Relaxed structures: Pt5InGe

In Pt5InGe, every Ge atom was replaced by Si, Ga or As. Each began in the structure of Pt5InGe, and the atoms and the lattice relaxed within its symmetry.

Pt5InGe (P4/mmm), relaxed in AM05 (VASP):
{"group": "P4/mmm", "cell": {"a": 3.971, "c": 7.123}, "sites": [["Ge", "1b", 0, 0, 0.5], ["In", "1c", 0.5, 0.5, 0], ["Pt", "1a", 0, 0, 0], ["Pt", "4i", 0, 0.5, 0.2853]]}

Pt5InGe (P4/mmm), relaxed in TM (VASP):
{"group": "P4/mmm", "cell": {"a": 3.98, "c": 7.127}, "sites": [["Ge", "1b", 0, 0, 0.5], ["In", "1c", 0.5, 0.5, 0], ["Pt", "1a", 0, 0, 0], ["Pt", "4i", 0, 0.5, 0.2862]]}

Pt5InSi (P4/mmm), relaxed in r2SCAN (our DFT code):
{"group": "P4/mmm", "cell": {"a": 3.959, "c": 7.099}, "sites": [["In", "1c", 0.5, 0.5, 0], ["Pt", "1a", 0, 0, 0], ["Pt", "4i", 0, 0.5, 0.2967], ["Si", "1b", 0, 0, 0.5]]}

Pt5InSi (P4/mmm), relaxed in PBEsol (our DFT code):
{"group": "P4/mmm", "cell": {"a": 3.946, "c": 7.047}, "sites": [["In", "1c", 0.5, 0.5, 0], ["Pt", "1a", 0, 0, 0], ["Pt", "4i", 0, 0.5, 0.2959], ["Si", "1b", 0, 0, 0.5]]}

Pt5InSi (P4/mmm), relaxed in AM05 (VASP):
{"group": "P4/mmm", "cell": {"a": 3.94, "c": 7.028}, "sites": [["In", "1c", 0.5, 0.5, 0], ["Pt", "1a", 0, 0, 0], ["Pt", "4i", 0, 0.5, 0.2957], ["Si", "1b", 0, 0, 0.5]]}

Pt5InSi (P4/mmm), relaxed in TM (VASP):
{"group": "P4/mmm", "cell": {"a": 3.948, "c": 7.038}, "sites": [["In", "1c", 0.5, 0.5, 0], ["Pt", "1a", 0, 0, 0], ["Pt", "4i", 0, 0.5, 0.2961], ["Si", "1b", 0, 0, 0.5]]}

Pt5InGa (P4/mmm), relaxed in PBEsol (our DFT code):
{"group": "P4/mmm", "cell": {"a": 3.97, "c": 7.17}, "sites": [["Ga", "1b", 0, 0, 0.5], ["In", "1c", 0.5, 0.5, 0], ["Pt", "1a", 0, 0, 0], ["Pt", "4i", 0, 0.5, 0.2832]]}

Pt5InGa (P4/mmm), relaxed in AM05 (VASP):
{"group": "P4/mmm", "cell": {"a": 3.963, "c": 7.159}, "sites": [["Ga", "1b", 0, 0, 0.5], ["In", "1c", 0.5, 0.5, 0], ["Pt", "1a", 0, 0, 0], ["Pt", "4i", 0, 0.5, 0.2831]]}

Pt5InGa (P4/mmm), relaxed in TM (VASP):
{"group": "P4/mmm", "cell": {"a": 3.977, "c": 7.155}, "sites": [["Ga", "1b", 0, 0, 0.5], ["In", "1c", 0.5, 0.5, 0], ["Pt", "1a", 0, 0, 0], ["Pt", "4i", 0, 0.5, 0.2835]]}

Pt5InAs (P4/mmm), relaxed in r2SCAN (our DFT code):
{"group": "P4/mmm", "cell": {"a": 4.022, "c": 7.101}, "sites": [["As", "1b", 0, 0, 0.5], ["In", "1c", 0.5, 0.5, 0], ["Pt", "1a", 0, 0, 0], ["Pt", "4i", 0, 0.5, 0.2856]]}

Pt5InAs (P4/mmm), relaxed in PBEsol (our DFT code):
{"group": "P4/mmm", "cell": {"a": 4.004, "c": 7.057}, "sites": [["As", "1b", 0, 0, 0.5], ["In", "1c", 0.5, 0.5, 0], ["Pt", "1a", 0, 0, 0], ["Pt", "4i", 0, 0.5, 0.2857]]}

Pt5InAs (P4/mmm), relaxed in AM05 (VASP):
{"group": "P4/mmm", "cell": {"a": 3.999, "c": 7.035}, "sites": [["As", "1b", 0, 0, 0.5], ["In", "1c", 0.5, 0.5, 0], ["Pt", "1a", 0, 0, 0], ["Pt", "4i", 0, 0.5, 0.2857]]}

Pt5InAs (P4/mmm), relaxed in TM (VASP):
{"group": "P4/mmm", "cell": {"a": 4.008, "c": 7.042}, "sites": [["As", "1b", 0, 0, 0.5], ["In", "1c", 0.5, 0.5, 0], ["Pt", "1a", 0, 0, 0], ["Pt", "4i", 0, 0.5, 0.2865]]}
